Relaxed structures: Ti4Co7Si6

One point defect at a time was put into Ti4Co7Si6: Si vacancy; Co-on-Ti antisite. The perfect cell has 34 atoms. Its lattice was held, and the atoms relaxed.

Ti4Co7Si6 (Im-3m), relaxed in r2SCAN:
{"group": "Im-3m", "cell": {"a": 7.432}, "sites": [["Co", "2a", 0, 0, 0], ["Co", "12d", 0, 0.25, 0.5], ["Si", "12e", 0, 0, 0.3182], ["Ti", "8c", 0.25, 0.25, 0.25]]}

Ti4Co7Si6 (Im-3m), relaxed in PBEsol:
{"group": "Im-3m", "cell": {"a": 7.407}, "sites": [["Co", "2a", 0, 0, 0], ["Co", "12d", 0, 0.25, 0.5], ["Si", "12e", 0, 0, 0.3167], ["Ti", "8c", 0.25, 0.25, 0.25]]}

A neutral Si vacancy in Ti4Co7Si6 (Im-3m), 34-atom cell, relaxed in r2SCAN:
{"group": "P4mm", "cell": {"a": 7.432, "c": 7.432}, "sites": [["Co", "1a", 0, 0, 0.9783], ["Co", "1b", 0.5, 0.5, 0.5085], ["Co", "2c", 0, 0.5, 0.2502], ["Co", "2c", 0, 0.5, 0.7488], ["Co", "4e", 0, 0.2479, 0.4979], ["Co", "4f", 0.2495, 0.5, 0.0032], ["Si", "1a", 0, 0, 0.674], ["Si", "1b", 0.5, 0.5, 0.1897], ["Si", "1b", 0.5, 0.5, 0.8245], ["Si", "4e", 0, 0.316, 0.9994], ["Si", "4f", 0.1838, 0.5, 0.4974], ["Ti", "4d", 0.2334, 0.2334, 0.2538], ["Ti", "4d", 0.2507, 0.2507, 0.7508]]}

A neutral Si vacancy in Ti4Co7Si6 (Im-3m), 34-atom cell, relaxed in PBEsol:
{"group": "P4mm", "cell": {"a": 7.407, "c": 7.407}, "sites": [["Co", "1a", 0, 0, 0.9839], ["Co", "1b", 0.5, 0.5, 0.5119], ["Co", "2c", 0, 0.5, 0.2497], ["Co", "2c", 0, 0.5, 0.748], ["Co", "4e", 0, 0.2473, 0.4985], ["Co", "4f", 0.2495, 0.5, 0.0043], ["Si", "1a", 0, 0, 0.6784], ["Si", "1b", 0.5, 0.5, 0.1938], ["Si", "1b", 0.5, 0.5, 0.8253], ["Si", "4e", 0, 0.3151, 0.9978], ["Si", "4f", 0.1854, 0.5, 0.4956], ["Ti", "4d", 0.2301, 0.2301, 0.2529], ["Ti", "4d", 0.2524, 0.2524, 0.7495]]}

A neutral Co-on-Ti antisite in Ti4Co7Si6 (Im-3m), 34-atom cell, spin-polarized, relaxed in r2SCAN:
{"group": "R-3m", "cell": {"a": 10.51, "c": 12.872}, "sites": [["Co", "3a", 0, 0, 0], ["Co", "6c", 0, 0, 0.2539], ["Co", "18f", 0, 0.2513, 0], ["Co", "18g", 0, 0.2517, 0.5], ["Si", "18h", 0.1024, 0.2048, 0.1405], ["Si", "18h", 0.1064, 0.2127, 0.6429], ["Ti", "3b", 0, 0, 0.5], ["Ti", "9d", 0, 0.5, 0.5], ["Ti", "9e", 0, 0.5, 0]]}

A neutral Co-on-Ti antisite in Ti4Co7Si6 (Im-3m), 34-atom cell, spin-polarized, relaxed in PBEsol:
{"group": "R-3m", "cell": {"a": 10.476, "c": 12.83}, "sites": [["Co", "3a", 0, 0, 0], ["Co", "6c", 0, 0, 0.2578], ["Co", "18f", 0, 0.2493, 0], ["Co", "18g", 0, 0.2532, 0.5], ["Si", "18h", 0.0997, 0.1994, 0.1406], ["Si", "18h", 0.1064, 0.2128, 0.6421], ["Ti", "3b", 0, 0, 0.5], ["Ti", "9d", 0, 0.5, 0.5], ["Ti", "9e", 0, 0.5, 0]]}
